Relaxed structures from a DFT study of these cases:
- MoCl5 adsorbed on a full inhibitor layer of acetic acid (bound by AcOH + OH* → C2H3O2* + H2O; 4.1 per nm²) on amorphous TiO2 with 4.1 OH per nm²
- the reaction MoCl5 → MoCl4* + Cl* at a full inhibitor layer of acetic acid (bound by AcOH + OH* → C2H3O2* + H2O; 4.1 per nm²) on amorphous TiO2 with 4.1 OH per nm²
- MoCl5 adsorbed on a full inhibitor layer of acetic acid (bound by AcOH + OH* → C2H3O2* + H2O; 4.1 per nm²), less one molecule per cell, on amorphous TiO2 with 4.1 OH per nm²
- the reaction O-H* + MoCl5 → O-MoCl4* + HCl at a full inhibitor layer of acetic acid (bound by AcOH + OH* → C2H3O2* + H2O; 4.1 per nm²), less one molecule per cell, on amorphous TiO2 with 4.1 OH per nm²
- the reaction MoCl5 → MoCl4* + Cl* at a full inhibitor layer of acetic acid (bound by AcOH + OH* → C2H3O2* + H2O; 4.1 per nm²), less one molecule per cell, on amorphous TiO2 with 4.1 OH per nm²
- the reaction [C2H3O2]* + MoCl5 → Cl* + [C2H3O2]MoCl4* at a full inhibitor layer of acetic acid (bound by AcOH + OH* → C2H3O2* + H2O; 4.1 per nm²), less one molecule per cell, on amorphous TiO2 with 4.1 OH per nm²

They can include metastable forms and reference structures, such as a clean host or a free molecule. Learned potentials proposed many of the starting structures, and made any amorphous part.

A slab (C10Cl5H16MoO80Ti36, net moment 1 μB), relaxed in r2SCAN+rVV10 with the first 47 atoms held:
148
Lattice="13 0 0 -6.5 11.2583 0 0 0 30" pbc="T T F"
O 7.145 3.862 6
O -3.152 5.491 6.403
O 4.19 3.112 6.476
O 3.922 0.177 6.751
Ti 8.773 4.061 6.781
O -2.293 8.465 6.923
O 9.6 2.466 7.042
Ti 5.65 3.967 7.07
Ti -2.344 6.75 7.475
Ti 3.905 1.723 7.724
O 5.365 5.664 7.66
Ti -2.189 10.043 7.885
O -0.652 6.258 7.987
Ti 9.406 1.253 8.396
O 8.118 4.448 8.43
O 4.618 8.38 8.356
O 4.009 11.092 8.418
O 5.609 2.754 8.466
O 7.615 0.843 8.588
O 2.293 1.978 8.579
O -0.467 9.516 8.633
O -3.709 9.711 8.83
Ti 5.281 6.845 9.042
O 4.681 0.531 9.054
O -3.212 6.684 9.059
O 7.301 7.459 9.077
O 1.489 4.777 9.332
O 6.505 10.214 9.357
Ti 4.756 9.804 9.48
Ti 6.247 1.338 9.596
Ti 8.244 5.801 9.605
Ti 0.101 5.889 9.558
Ti -5.105 9.102 9.731
O 9.809 2.031 9.945
O 3.756 6.204 9.909
Ti 1.299 1.832 10.098
Ti 0.307 9.35 10.187
O 2.165 9.78 10.227
O -0.526 1.768 10.281
O 6.402 5.481 10.282
O 0.693 7.411 10.531
Ti 2.87 4.807 10.566
O -1.097 5.112 10.661
O 4.293 3.589 10.766
O 5.373 8.192 10.752
O -0.17 11.157 10.923
O 1.778 0.325 10.963
O 6.783 2.574 11.098
O 8.947 4.981 11.135
Ti 10.96 1.453 11.202
O 4.354 10.769 11.249
O 1.836 3.091 11.337
O -1.377 8.938 11.262
Ti 5.808 4.224 11.429
O -4.32 8.72 11.389
Ti -2.42 4.874 11.856
Ti 2.617 10.329 11.913
O 8.749 0.848 12.103
O 2.009 5.525 12.109
O 10.941 2.996 12.242
Ti 1.574 7.33 12.252
Ti -2.798 8.555 12.314
O 0.927 9.349 12.338
O 4.827 5.731 12.363
Ti 5.202 7.667 12.438
O 3.167 8.156 12.428
O -2.444 6.719 12.531
Ti -0.669 10.409 12.648
Ti 2.298 0.168 12.74
Ti 7.393 1.924 12.807
O -2.58 10.576 12.762
O 6.9 7.221 13.026
Ti 1.923 3.496 13.186
O 6.078 3.764 13.334
O 6.306 0.7 13.518
O 5.58 9.299 13.516
O 11.47 1.025 13.605
O 2.296 1.767 13.601
O 0.249 3.75 13.727
O -5.136 10.336 13.743
O -2.269 4.711 13.788
O 3.055 10.148 13.891
O -1.001 8.983 13.97
O 8.511 2.491 14.149
Ti -1.352 2.923 14.099
Ti 4.893 5.035 14.093
O 1.243 7.388 14.089
O -3.739 8.111 14.106
Ti 7.439 8.525 14.144
O 3.315 4.244 14.228
Ti -2.938 6.338 14.398
O 4.295 7.083 14.37
Ti 4.789 10.683 14.482
Ti 2.934 8.39 14.633
O 8.511 5.584 15.173
Ti -0.265 7.98 15.233
O -1.613 6.802 15.484
O -0.017 2.04 15.572
O 10.65 3.141 15.673
H 4.794 2.324 15.757
Ti 9.083 2.387 15.836
O 5.617 5.537 15.839
O 6.855 7.783 15.789
O 4.259 9.137 15.82
O 1.389 9.305 15.812
O 6.197 11.086 15.778
C 0.344 0.925 15.983
O 10.047 0.543 16.07
H 2.336 0.273 16.157
Ti 5.055 7.487 16.245
O 2.9 7.075 16.345
O 7.237 1.396 16.401
Ti 7.39 5.684 16.498
C 6.696 2.498 16.587
O 7.512 3.546 16.551
C 5.227 2.614 16.722
O 0.737 6.734 16.675
C 1.604 0.792 16.781
O -0.509 9.203 16.833
C 1.925 6.453 16.914
C 0.716 9.509 16.891
H 4.902 3.609 16.996
H 1.99 1.768 17.064
H 2.797 4.579 17.321
C 10.186 0.77 17.351
H 4.9 1.885 17.464
H 1.435 0.169 17.66
O 9.576 1.765 17.799
H 4.728 10.21 17.835
C 2.277 5.367 17.87
Cl 8.722 6.64 18.012
O 5.206 7.466 17.998
C 1.338 9.997 18.136
H 2.378 9.68 18.174
H 1.29 11.089 18.153
C 4.533 11.197 18.241
H 1.385 4.961 18.338
H 11.984 0.46 18.375
O 6.367 4.945 18.423
H 2.967 5.736 18.631
H 5.082 7.117 18.907
H 0.779 9.627 18.994
H 4.061 11.152 19.222
Cl 6.979 2.216 19.778
Cl 3.966 3.234 20.023
Mo 6.006 4.336 19.963
Cl 4.798 6.241 20.762
Cl 7.598 4.844 21.511

A slab (C10Cl5H16MoO80Ti36, net moment 1 μB), relaxed in r2SCAN+rVV10 with the first 47 atoms held:
148
Lattice="13 0 0 -6.5 11.2583 0 0 0 30" pbc="T T F"
O 7.145 3.862 6
O -3.152 5.491 6.403
O 4.19 3.112 6.476
O 3.922 0.177 6.751
Ti 8.773 4.061 6.781
O -2.293 8.465 6.923
O 9.6 2.466 7.042
Ti 5.65 3.967 7.07
Ti -2.344 6.75 7.475
Ti 3.905 1.723 7.724
O 5.365 5.664 7.66
Ti -2.189 10.043 7.885
O -0.652 6.258 7.987
Ti 9.406 1.253 8.396
O 8.118 4.448 8.43
O 4.618 8.38 8.356
O 4.009 11.092 8.418
O 5.609 2.754 8.466
O 7.615 0.843 8.588
O 2.293 1.978 8.579
O -0.467 9.516 8.633
O -3.709 9.711 8.83
Ti 5.281 6.845 9.042
O 4.681 0.531 9.054
O -3.212 6.684 9.059
O 7.301 7.459 9.077
O 1.489 4.777 9.332
O 6.505 10.214 9.357
Ti 4.756 9.804 9.48
Ti 6.247 1.338 9.596
Ti 8.244 5.801 9.605
Ti 0.101 5.889 9.558
Ti -5.105 9.102 9.731
O 9.809 2.031 9.945
O 3.756 6.204 9.909
Ti 1.299 1.832 10.098
Ti 0.307 9.35 10.187
O 2.165 9.78 10.227
O -0.526 1.768 10.281
O 6.402 5.481 10.282
O 0.693 7.411 10.531
Ti 2.87 4.807 10.566
O -1.097 5.112 10.661
O 4.293 3.589 10.766
O 5.373 8.192 10.752
O -0.17 11.157 10.923
O 1.778 0.325 10.963
O 6.782 2.575 11.099
O 8.946 4.981 11.135
Ti 10.96 1.453 11.203
O 4.353 10.769 11.25
O 1.837 3.09 11.337
O -1.376 8.938 11.261
Ti 5.807 4.224 11.429
O -4.321 8.721 11.389
Ti -2.42 4.874 11.855
Ti 2.617 10.328 11.913
O 8.749 0.848 12.103
O 2.01 5.526 12.108
O 10.94 2.997 12.241
Ti 1.574 7.33 12.251
Ti -2.797 8.555 12.313
O 0.927 9.349 12.338
O 4.828 5.731 12.363
Ti 5.203 7.667 12.438
O 3.167 8.158 12.428
O -2.444 6.72 12.529
Ti -0.669 10.41 12.648
Ti 2.297 0.166 12.74
Ti 7.395 1.924 12.807
O -2.579 10.575 12.762
O 6.901 7.221 13.027
Ti 1.924 3.494 13.187
O 6.076 3.765 13.336
O 6.307 0.699 13.518
O 5.58 9.299 13.516
O 11.472 1.026 13.601
O 2.296 1.765 13.602
O 0.249 3.749 13.728
O -5.137 10.333 13.744
O -2.266 4.712 13.786
O 3.055 10.149 13.891
O -1 8.983 13.971
O 8.512 2.498 14.145
Ti -1.352 2.923 14.098
Ti 4.893 5.034 14.094
O 1.244 7.389 14.089
O -3.739 8.111 14.107
Ti 7.442 8.523 14.145
O 3.313 4.243 14.228
Ti -2.934 6.337 14.397
O 4.294 7.085 14.368
Ti 4.791 10.683 14.48
Ti 2.932 8.392 14.63
O 8.515 5.587 15.173
Ti -0.264 7.98 15.234
O -1.61 6.8 15.484
O -0.019 2.041 15.574
O 10.65 3.144 15.671
H 4.783 2.344 15.778
Ti 9.079 2.398 15.834
O 5.613 5.538 15.84
O 6.857 7.771 15.791
O 4.261 9.139 15.818
O 1.388 9.305 15.815
O 6.196 11.086 15.777
C 0.339 0.927 15.99
O 10.042 0.549 16.068
H 2.348 0.336 16.161
Ti 5.048 7.487 16.246
O 2.9 7.078 16.344
O 7.232 1.407 16.396
O 7.511 3.557 16.55
Ti 7.39 5.71 16.492
C 6.695 2.51 16.589
C 5.228 2.626 16.739
O 0.739 6.727 16.674
C 1.59 0.797 16.801
O -0.511 9.197 16.837
C 1.927 6.445 16.906
C 0.711 9.512 16.892
H 4.908 3.62 17.023
H 1.942 1.771 17.132
C 10.182 0.778 17.347
H 2.851 4.591 17.3
H 4.907 1.893 17.48
H 1.433 0.127 17.645
O 9.572 1.773 17.795
C 2.285 5.348 17.848
H 4.73 10.22 17.832
Cl 8.726 6.657 18.01
O 5.198 7.47 17.998
C 1.328 10.02 18.133
H 1.305 11.113 18.116
H 2.361 9.683 18.192
C 4.529 11.205 18.239
H 1.393 4.904 18.279
H 11.977 0.473 18.378
O 6.376 4.963 18.423
H 2.938 5.724 18.639
H 5.079 7.125 18.911
H 0.751 9.689 18.993
H 4.053 11.158 19.217
Cl 6.998 2.24 19.783
Cl 3.986 3.257 20.045
Mo 6.025 4.359 19.967
Cl 4.82 6.266 20.766
Cl 7.627 4.873 21.502

A slab (C10H16O80Ti36), relaxed in r2SCAN+rVV10 with the first 47 atoms held:
142
Lattice="13 0 0 -6.5 11.2583 0 0 0 27.5" pbc="T T F"
O 7.145 3.862 6
O -3.152 5.491 6.403
O 4.19 3.112 6.476
O 3.922 0.177 6.751
Ti 8.773 4.061 6.781
O -2.293 8.465 6.923
O 9.6 2.466 7.042
Ti 5.65 3.967 7.069
Ti -2.344 6.75 7.476
Ti 3.905 1.723 7.724
O 5.365 5.664 7.66
Ti -2.189 10.043 7.885
O -0.652 6.258 7.987
Ti 9.406 1.253 8.396
O 8.118 4.448 8.43
O 4.618 8.38 8.356
O 4.009 11.092 8.418
O 5.609 2.754 8.466
O 7.615 0.843 8.588
O 2.293 1.978 8.579
O -0.467 9.516 8.633
O -3.709 9.711 8.83
Ti 5.281 6.845 9.042
O 4.681 0.531 9.054
O -3.212 6.684 9.059
O 7.301 7.459 9.077
O 1.489 4.777 9.332
O 6.505 10.214 9.357
Ti 4.756 9.804 9.48
Ti 6.247 1.338 9.596
Ti 8.244 5.801 9.605
Ti 0.101 5.889 9.558
Ti -5.105 9.102 9.731
O 9.809 2.031 9.945
O 3.756 6.204 9.909
Ti 1.299 1.832 10.098
Ti 0.307 9.35 10.187
O 2.165 9.78 10.227
O -0.526 1.768 10.281
O 6.402 5.481 10.282
O 0.693 7.411 10.531
Ti 2.87 4.807 10.566
O -1.097 5.112 10.661
O 4.293 3.589 10.766
O 5.373 8.192 10.752
O -0.17 11.157 10.923
O 1.778 0.325 10.963
O 8.949 4.982 11.13
Ti 10.964 1.406 11.192
O 6.766 2.582 11.176
O 4.352 10.726 11.239
O 1.83 3.085 11.314
O -1.372 8.946 11.283
O -4.344 8.687 11.387
Ti 5.79 4.275 11.46
Ti -2.417 4.843 11.854
Ti 2.646 10.155 11.944
O 1.965 5.498 12.101
O 8.82 0.748 12.242
O 10.847 2.946 12.237
O 3.155 8.143 12.215
O 4.676 5.757 12.331
Ti 1.573 7.315 12.258
Ti -2.828 8.539 12.314
O 0.914 9.353 12.345
Ti 5.129 7.683 12.412
O -2.431 6.704 12.511
Ti -0.699 10.413 12.625
Ti 2.282 0.181 12.734
Ti 7.49 1.84 12.78
O -2.597 10.572 12.753
O 6.808 7.198 13.003
Ti 1.835 3.496 13.171
O 6.134 4.055 13.398
O 6.293 0.709 13.476
O 11.448 0.936 13.504
O 5.501 9.253 13.549
O 2.244 1.765 13.598
O 0.186 3.743 13.717
O -5.198 10.337 13.671
O -2.261 4.676 13.783
O -1.045 9.05 14.042
O 3.063 9.931 14.047
Ti -1.429 2.871 14.083
Ti 4.628 5.17 14.104
O 1.152 7.396 14.052
O -3.718 8.13 14.068
Ti 7.406 8.529 14.072
O 8.213 2.691 14.278
O 3.151 4.23 14.283
Ti -2.95 6.332 14.354
O 4.089 6.996 14.528
Ti 4.765 10.697 14.459
O 8.444 5.602 14.809
Ti 7.247 4.288 15.1
Ti 2.878 8.345 15.1
Ti -0.281 7.957 15.162
O 0.001 2.011 15.508
O -1.546 6.722 15.465
O 10.578 2.816 15.573
O 5.814 5.438 15.595
H 4.04 1.078 15.731
O 5.845 2.765 15.71
O 6.774 8.093 15.718
O 6.203 11.058 15.722
H -1.366 10.934 15.83
C 0.314 0.906 15.972
O 1.231 9.4 15.951
O 10.137 0.214 16.105
C 6.075 1.584 16.052
Ti 8.924 2.254 16.094
C 4.91 0.661 16.232
O 7.249 1.117 16.278
Ti 5.335 7.203 16.349
O 4.107 8.735 16.296
O 1.846 7.034 16.394
H 1.268 4.324 16.596
O 8.14 3.701 16.655
H -4.479 11.147 16.74
C 1.458 0.801 16.934
H 2.093 1.68 16.865
C 2.415 6.044 16.978
O -0.537 8.771 17.034
O 3.653 5.967 17.115
C 0.582 9.347 17.061
H 4.699 0.551 17.299
C 10.254 0.428 17.36
C 1.523 4.946 17.462
O 9.589 1.393 17.841
H 5.536 10.594 17.802
H 1.053 0.729 17.947
H 0.59 5.348 17.854
O 5.824 7.098 18.087
H 2.032 4.329 18.199
H 1.386 10.946 18.177
C 1.131 9.897 18.318
C 4.59 10.855 18.268
H 4.086 9.904 18.438
H 2.044 9.347 18.554
H 5.333 6.495 18.654
H 0.412 9.78 19.123
H 11.226 0.118 19.213

A slab (C10Cl5H16MoO80Ti36, net moment 1 μB), relaxed in r2SCAN+rVV10 with the first 47 atoms held:
148
Lattice="13 0 0 -6.5 11.2583 0 0 0 30" pbc="T T F"
O 7.145 3.862 6
O -3.152 5.491 6.403
O 4.19 3.112 6.476
O 3.922 0.177 6.751
Ti 8.773 4.061 6.781
O -2.293 8.465 6.923
O 9.6 2.466 7.042
Ti 5.65 3.967 7.07
Ti -2.344 6.75 7.475
Ti 3.905 1.723 7.724
O 5.365 5.664 7.66
Ti -2.189 10.043 7.885
O -0.652 6.258 7.987
Ti 9.406 1.253 8.396
O 8.118 4.448 8.43
O 4.618 8.38 8.356
O 4.009 11.092 8.418
O 5.609 2.754 8.466
O 7.615 0.843 8.588
O 2.293 1.978 8.579
O -0.467 9.516 8.633
O -3.709 9.711 8.83
Ti 5.281 6.845 9.042
O 4.681 0.531 9.054
O -3.212 6.684 9.059
O 7.301 7.459 9.077
O 1.489 4.777 9.332
O 6.505 10.214 9.357
Ti 4.756 9.804 9.48
Ti 6.247 1.338 9.596
Ti 8.244 5.801 9.605
Ti 0.101 5.889 9.558
Ti -5.105 9.102 9.731
O 9.809 2.031 9.945
O 3.756 6.204 9.909
Ti 1.299 1.832 10.098
Ti 0.307 9.35 10.187
O 2.165 9.78 10.227
O -0.526 1.768 10.281
O 6.402 5.481 10.282
O 0.693 7.411 10.531
Ti 2.87 4.807 10.566
O -1.097 5.112 10.661
O 4.293 3.589 10.766
O 5.373 8.192 10.752
O -0.17 11.157 10.923
O 1.778 0.325 10.963
O 8.965 4.963 11.116
Ti 10.962 1.401 11.188
O 6.78 2.591 11.184
O 4.369 10.734 11.233
O 1.821 3.081 11.321
O -1.316 8.931 11.297
O -4.376 8.688 11.388
Ti 5.789 4.281 11.475
Ti -2.402 4.83 11.86
Ti 2.654 10.077 11.893
O 2.013 5.481 12.106
O 8.836 0.671 12.324
O 10.85 2.922 12.271
Ti 1.525 7.285 12.267
O 3.15 8.226 12.312
Ti -2.825 8.533 12.256
O 4.685 5.792 12.37
Ti 5.092 7.72 12.424
O 0.953 9.376 12.399
O -2.469 6.698 12.464
Ti 2.325 0.215 12.719
Ti -0.69 10.419 12.681
O -2.593 10.552 12.698
Ti 7.526 1.82 12.774
O 6.791 7.234 12.987
Ti 1.888 3.499 13.187
O 6.159 4.101 13.407
O 6.283 0.754 13.475
O 11.359 0.898 13.623
O 2.376 1.79 13.592
O 5.485 9.267 13.602
O -5.206 10.41 13.645
O 0.499 7.074 13.68
O 0.238 3.63 13.782
O -2.155 4.72 13.787
O -3.668 8.18 13.992
Ti 7.458 8.583 13.978
Ti -1.42 2.84 14.112
O -0.972 9.216 14.137
Ti 4.609 5.28 14.166
O 8.259 2.69 14.271
O 3.186 4.254 14.314
Ti -2.946 6.352 14.316
O 3.918 6.948 14.597
Ti 4.788 10.666 14.607
O 8.468 5.6 14.712
O 3.184 9.602 14.746
Ti 7.279 4.269 15.013
Ti -0.307 7.904 15.126
O 0.034 1.873 15.59
O 10.624 2.891 15.615
O -1.694 6.875 15.564
H 4.106 1.081 15.703
O 5.888 2.813 15.734
O 5.916 5.506 15.653
O 7.122 8.071 15.677
Ti 3.234 8.169 15.815
O 6.231 10.919 15.804
C 0.36 0.777 16.049
H 0.61 4.452 16.041
O 1.471 6.977 15.989
H -1.303 10.953 16.041
C 6.116 1.624 16.074
Ti 8.961 2.308 16.135
O 10.225 0.325 16.233
C 4.947 0.722 16.293
O 7.293 1.153 16.269
O 8.163 3.763 16.629
O 0.028 9.049 16.704
H -4.387 11.021 16.667
Ti 6.14 7.075 16.764
O 4.726 8.214 16.834
C 1.651 6.056 16.874
C 1.521 0.627 16.973
H 2.117 1.532 16.985
C 0.645 4.98 16.999
H -0.348 5.408 17.154
O 2.175 9.163 17.283
H 4.671 0.766 17.35
C 10.248 0.545 17.489
O 2.721 6.137 17.526
C 0.961 9.404 17.495
H 5.282 4.72 17.635
H 0.896 4.284 17.791
O 9.535 1.504 17.918
H 1.149 0.418 17.98
H 5.229 10.322 17.958
O 5.155 5.548 18.129
Cl 3.435 3.271 18.463
Cl 7.543 7.226 18.499
C 4.544 11.002 18.452
H 0.921 11.181 18.623
C 0.59 10.145 18.737
H -0.483 10.122 18.902
H 3.842 10.413 19.046
H 11.562 0.419 19.133
Mo 3.671 5.421 19.372
H 1.123 9.715 19.585
Cl 4.032 7.636 19.829
Cl 1.531 5.425 20.199
Cl 4.641 4.682 21.241
